Relaxed crystal structures

Y3Ni6Zn2 (Im-3m), relaxed in r2SCAN+rVV10:
{"group": "Im-3m", "cell": {"a": 8.8}, "sites": [["Y", "12e", 0.2947, 0, 0], ["Ni", "24h", 0, 0.3376, 0.3376], ["Zn", "8c", 0.25, 0.25, 0.25]]}

NbNiOs (P63/mmc), relaxed in r2SCAN+rVV10:
{"group": "P6_3/mmc", "cell": {"a": 4.257, "c": 5.281}, "sites": [["Nb", "2c", "1/3", "2/3", 0.25], ["Ni", "2d", "1/3", "2/3", 0.75], ["Os", "2a", 0, 0, 0]]}

NbNiOs (Cmcm), relaxed in r2SCAN+rVV10:
{"group": "Cmcm", "cell": {"a": 4.979, "b": 8.572, "c": 7.981}, "sites": [["Nb", "8f", 0, 0.3309, 0.0633], ["Ni", "4a", 0, 0, 0], ["Ni", "4c", 0, 0.837, 0.25], ["Os", "8g", 0.2553, 0.0862, 0.25]]}

ZrNiSi (Pnma), relaxed in r2SCAN+rVV10:
{"group": "Pnma", "cell": {"a": 6.451, "b": 3.791, "c": 7.236}, "sites": [["Zr", "4c", 0.0152, 0.25, 0.1868], ["Ni", "4c", 0.1397, 0.25, 0.5614], ["Si", "4c", 0.2747, 0.25, 0.8883]]}

Ta2Ni3Ga (P63/mmc), relaxed in r2SCAN+rVV10:
{"group": "P6_3/mmc", "cell": {"a": 4.85, "c": 7.712}, "sites": [["Ta", "4f", "1/3", "2/3", 0.0634], ["Ni", "6h", 0.829, 0.658, 0.25], ["Ga", "2a", 0, 0, 0]]}

Nb3Ni (Fm-3m), relaxed in r2SCAN+rVV10:
{"group": "Fm-3m", "cell": {"a": 6.355}, "sites": [["Ni", "4a", 0, 0, 0], ["Nb", "4b", 0.5, 0.5, 0.5], ["Nb", "8c", 0.25, 0.25, 0.25]]}
